Relaxed structures: Pm-3m PdCu3(111) on Fm-3m Au(111)

4 cells of PdCu3(111) on 13 of Au(111), with [01-1] along [3-41]; the film is strained by +1.1% and +1.1% in the plane and −0.5% along its normal. The learned potential PET-MAD placed the film on the substrate, for up to three pairs of terminations. DFT then relaxed up to 6 Å on each side of the interface, with the rest of the substrate held and the rest of the film rigid, and the same atoms of each slab alone.

The interface (65 Au, 72 Cu and 24 Pd atoms), relaxed in r2SCAN+rVV10:
161
Lattice="-2.9074 10.0714 0 -7.2684 -7.5535 0 0 0 35.84" pbc="T T F"
Au -7.267 -5.878 6.771
Au -5.813 -3.36 6.771
Au -7.267 -0.842 6.771
Au -4.359 -0.842 6.771
Au -1.452 -0.842 6.771
Au -8.721 1.676 6.771
Au -5.813 1.676 6.771
Au -2.906 1.676 6.771
Au -7.267 4.194 6.771
Au -4.359 4.194 6.771
Au -1.452 4.194 6.771
Au -5.813 6.711 6.771
Au -2.906 6.711 6.771
Au -5.814 -5.04 9.198
Au -7.268 -2.522 9.198
Au -4.361 -2.522 9.198
Au -8.722 -0.004 9.198
Au -5.814 -0.004 9.198
Au -2.907 -0.004 9.198
Au -7.268 2.514 9.198
Au -4.361 2.514 9.198
Au -1.454 2.514 9.198
Au -5.814 5.032 9.198
Au -2.907 5.032 9.198
Au -4.361 7.549 9.198
Au -2.907 10.067 9.198
Au -7.268 -4.196 11.569
Au -4.361 -4.196 11.569
Au -8.722 -1.679 11.569
Au -5.815 -1.679 11.569
Au -2.907 -1.679 11.569
Au -7.268 0.839 11.569
Au -4.361 0.839 11.569
Au -1.454 0.839 11.569
Au -8.722 3.357 11.569
Au -5.815 3.357 11.569
Au -2.907 3.357 11.569
Au -4.361 5.875 11.569
Au -2.907 8.393 11.569
Au -7.262 -5.878 13.936
Au -5.839 -3.333 13.926
Au -4.388 -0.843 13.935
Au -1.417 -0.829 13.927
Au -5.787 1.685 13.925
Au -2.914 1.66 13.943
Au -1.513 4.163 13.905
Au -7.26 4.251 13.907
Au -7.284 -0.819 13.951
Au -8.685 1.68 13.952
Au -4.393 4.211 13.963
Au -2.893 6.71 13.963
Au -5.814 6.77 13.953
Au -7.484 -2.582 16.219
Au -7.095 2.676 16.243
Au -5.836 -4.958 16.299
Au -2.934 -0.109 16.27
Au -9.99 2.499 16.341
Au -3.007 4.991 16.346
Au -5.872 5.247 16.34
Au -4.286 7.646 16.312
Au -4.544 -2.413 16.388
Au -8.689 -0.024 16.417
Au -5.878 0.081 16.383
Au -1.453 2.337 16.354
Au -4.306 2.506 16.371
Pd -6.466 -2.681 18.647
Cu -2.274 -1.37 18.579
Cu -4.736 -0.751 18.576
Cu -7.272 -0.165 18.63
Pd -3.005 1.223 18.604
Cu -5.599 1.717 18.564
Pd -8.185 2.321 18.634
Cu -3.639 3.698 18.619
Cu -6.31 4.17 18.628
Cu -1.787 5.572 18.562
Pd -4.414 6.115 18.593
Cu -2.748 8.103 18.59
Cu -4.014 -3.46 18.657
Cu -0.529 0.556 18.694
Cu -1.137 3.128 18.73
Cu -5.869 -5.221 18.783
Cu -8.024 -3.03 20.723
Pd -3.721 -1.845 20.675
Cu -6.243 -1.175 20.711
Pd -8.809 -0.528 20.67
Cu -1.946 0.075 20.703
Cu -4.443 0.683 20.677
Cu -6.984 1.332 20.697
Cu -9.574 1.961 20.727
Cu -2.613 2.6 20.729
Pd -5.139 3.189 20.677
Cu -7.702 3.789 20.746
Cu -3.314 5.107 20.692
Cu -5.86 5.69 20.712
Cu -4.099 7.615 20.687
Pd -7.362 -5.589 20.785
Cu -5.515 -3.725 20.764
Cu -6.971 -4.104 22.826
Cu -5.159 -2.224 22.8
Cu -7.715 -1.575 22.794
Cu -3.359 -0.35 22.788
Pd -5.889 0.298 22.793
Cu -8.439 0.928 22.791
Cu -1.548 1.541 22.822
Cu -4.065 2.174 22.794
Cu -6.596 2.805 22.801
Cu -9.158 3.428 22.822
Pd -2.243 4.074 22.799
Cu -4.782 4.685 22.788
Pd -7.329 5.314 22.809
Cu -2.983 6.59 22.784
Cu -5.527 7.206 22.789
Pd -3.728 9.1 22.797
Cu -5.891 -5.158 24.886
Cu -4.07 -3.269 24.888
Pd -6.613 -2.639 24.898
Cu -2.256 -1.381 24.886
Cu -4.794 -0.753 24.887
Cu -7.344 -0.122 24.886
Cu -0.435 0.508 24.888
Pd -2.979 1.138 24.898
Cu -5.523 1.767 24.888
Pd -8.067 2.397 24.898
Cu -1.16 3.024 24.887
Cu -3.71 3.654 24.886
Cu -6.248 4.283 24.887
Cu -1.889 5.544 24.888
Pd -4.433 6.174 24.898
Cu -2.614 8.06 24.887
Pd -7.341 -5.575 26.972
Cu -5.516 -3.697 26.969
Cu -8.081 -3.062 26.969
Pd -3.707 -1.799 26.972
Cu -6.248 -1.157 26.968
Pd -8.795 -0.54 26.972
Cu -1.881 0.08 26.969
Cu -4.446 0.715 26.969
Cu -6.969 1.339 26.969
Cu -9.534 1.974 26.969
Cu -2.614 2.619 26.968
Pd -5.161 3.237 26.972
Cu -7.702 3.878 26.968
Cu -3.335 5.116 26.969
Cu -5.9 5.751 26.969
Cu -4.068 7.655 26.968
Cu -6.97 -4.073 29.015
Cu -5.198 -2.229 29.013
Cu -7.678 -1.617 29.014
Cu -3.336 -0.296 29.015
Cu -8.423 0.963 29.015
Cu -1.564 1.548 29.013
Cu -4.043 2.16 29.014
Cu -6.652 2.807 29.013
Cu -9.131 3.419 29.014
Cu -4.789 4.74 29.015
Cu -3.018 6.583 29.013
Cu -5.497 7.196 29.014
Pd -5.888 0.299 29.072
Pd -2.254 4.076 29.072
Pd -7.342 5.335 29.072
Pd -3.708 9.112 29.072

The strained slab of Pm-3m PdCu3(111) alone (72 Cu and 24 Pd atoms), relaxed in r2SCAN+rVV10:
96
Lattice="-2.9074 10.0714 0 -7.2684 -7.5535 0 0 0 24" pbc="T T F"
Cu -5.861 -5.159 6.838
Cu -4.088 -3.317 6.838
Pd -6.623 -2.651 6.78
Cu -2.227 -1.382 6.838
Cu -4.833 -0.737 6.839
Cu -7.315 -0.123 6.838
Cu -0.454 0.46 6.838
Pd -2.989 1.126 6.78
Cu -5.542 1.719 6.838
Pd -8.077 2.385 6.78
Cu -1.199 3.04 6.839
Cu -3.68 3.653 6.838
Cu -6.287 4.299 6.839
Cu -1.908 5.496 6.838
Pd -4.443 6.161 6.78
Cu -2.652 8.076 6.839
Pd -7.348 -5.588 8.881
Cu -5.541 -3.691 8.883
Cu -8.064 -3.067 8.883
Pd -3.714 -1.812 8.881
Cu -6.262 -1.196 8.883
Pd -8.801 -0.553 8.881
Cu -1.907 0.086 8.883
Cu -4.43 0.709 8.883
Cu -6.995 1.345 8.883
Cu -9.518 1.968 8.883
Cu -2.628 2.581 8.883
Pd -5.167 3.224 8.881
Cu -7.716 3.84 8.883
Cu -3.361 5.122 8.883
Cu -5.883 5.745 8.883
Cu -4.081 7.616 8.883
Cu -6.987 -4.122 10.965
Cu -5.17 -2.234 10.964
Cu -7.715 -1.603 10.965
Cu -3.352 -0.345 10.965
Pd -5.895 0.284 10.952
Cu -8.44 0.914 10.965
Cu -1.536 1.543 10.964
Cu -4.081 2.174 10.965
Cu -6.623 2.802 10.964
Cu -9.169 3.433 10.965
Pd -2.261 4.061 10.952
Cu -4.806 4.691 10.965
Pd -7.349 5.32 10.952
Cu -2.989 6.579 10.964
Cu -5.534 7.21 10.965
Pd -3.715 9.097 10.952
Cu -5.9 -5.172 13.035
Cu -4.079 -3.283 13.037
Pd -6.623 -2.653 13.047
Cu -2.266 -1.396 13.035
Cu -4.804 -0.767 13.036
Cu -7.354 -0.137 13.035
Cu -0.445 0.494 13.037
Pd -2.989 1.124 13.047
Cu -5.533 1.753 13.037
Pd -8.076 2.383 13.047
Cu -1.17 3.01 13.036
Cu -3.72 3.64 13.035
Cu -6.258 4.269 13.036
Cu -1.899 5.529 13.037
Pd -4.442 6.16 13.047
Cu -2.624 8.045 13.036
Pd -7.351 -5.59 15.121
Cu -5.525 -3.711 15.117
Cu -8.09 -3.076 15.117
Pd -3.717 -1.813 15.121
Cu -6.258 -1.172 15.117
Pd -8.805 -0.554 15.121
Cu -1.891 0.066 15.117
Cu -4.456 0.701 15.117
Cu -6.979 1.325 15.117
Cu -9.544 1.96 15.117
Cu -2.624 2.605 15.117
Pd -5.17 3.223 15.121
Cu -7.712 3.864 15.117
Cu -3.345 5.102 15.117
Cu -5.91 5.736 15.117
Cu -4.077 7.641 15.117
Cu -6.979 -4.087 17.164
Cu -5.208 -2.243 17.162
Cu -7.687 -1.631 17.163
Cu -3.345 -0.31 17.164
Pd -5.898 0.285 17.22
Cu -8.433 0.949 17.164
Cu -1.574 1.533 17.162
Cu -4.053 2.146 17.163
Cu -6.662 2.792 17.162
Cu -9.141 3.405 17.163
Pd -2.264 4.062 17.22
Cu -4.799 4.725 17.164
Pd -7.352 5.32 17.22
Cu -3.027 6.569 17.162
Cu -5.507 7.181 17.163
Pd -3.717 9.097 17.22
